Relaxed surfaces of ThPdAuSi2 (I-4m2)

Miller indices refer to the conventional cell with roughly a = 4.3 Å, c = 10.1 Å. A slab's termination, or an adsorbate's site, needn't be the most stable one. Unless it was free, the lattice is the bulk crystal's, which may come from another functional.

A (112) slab (3 Au, 3 Pd, 6 Si and 3 Th atoms), relaxed in RPBE:
15
Lattice="6.0001 0 0 0 6.0451 0 0 0 22.0354" pbc="T T F"
Si 3.473 5.972 7.83
Au 1.57 1.54 8.312
Pd 1.579 4.529 8.496
Th 4.526 3.02 8.588
Si 5.571 0.025 8.87
Si 1.935 3.007 10.395
Th 2.955 0.008 11.018
Pd 5.955 1.5 11.018
Au 5.955 4.623 11.018
Si 3.975 3.007 11.641
Si 0.339 0.025 13.165
Th 1.384 3.02 13.447
Pd 4.331 4.529 13.539
Au 4.34 1.54 13.724
Si 2.437 5.972 14.205

A (112) slab with CO added as an adsorbate (3 Au, 1 C, 1 O, 3 Pd, 6 Si and 3 Th atoms), relaxed in RPBE with the first 9 atoms held:
17
Lattice="6.0001 0 0 0 6.0451 0 0 0 22.0354" pbc="T T F"
Si 3.473 5.972 6.58
Au 1.57 1.54 7.062
Pd 1.579 4.529 7.246
Th 4.526 3.02 7.338
Si 5.571 0.025 7.62
Si 1.935 3.007 9.145
Th 2.955 0.008 9.768
Pd 5.955 1.5 9.768
Au 5.955 4.623 9.768
Si 3.981 3.013 10.384
Si 0.339 0.006 11.885
Th 1.374 2.981 12.275
Pd 4.313 4.54 12.287
Au 4.35 1.535 12.447
Si 2.418 5.989 12.973
C 0.712 2.126 14.689
O 0.432 1.802 15.758

A (112) slab with CO added as an adsorbate (3 Au, 1 C, 1 O, 3 Pd, 6 Si and 3 Th atoms), relaxed in RPBE with the first 9 atoms held:
17
Lattice="6.0001 0 0 0 6.0451 0 0 0 22.0354" pbc="T T F"
Si 3.473 5.972 6.58
Au 1.57 1.54 7.062
Pd 1.579 4.529 7.246
Th 4.526 3.02 7.338
Si 5.571 0.025 7.62
Si 1.935 3.007 9.145
Th 2.955 0.008 9.768
Pd 5.955 1.5 9.768
Au 5.955 4.623 9.768
Si 3.982 3.087 10.378
Si 0.397 0.041 11.845
Th 1.454 3.037 12.189
Au 4.351 1.47 12.296
Pd 4.433 4.459 12.625
Si 2.439 6.044 12.969
C 4.954 3.957 14.424
O 5.14 3.778 15.554
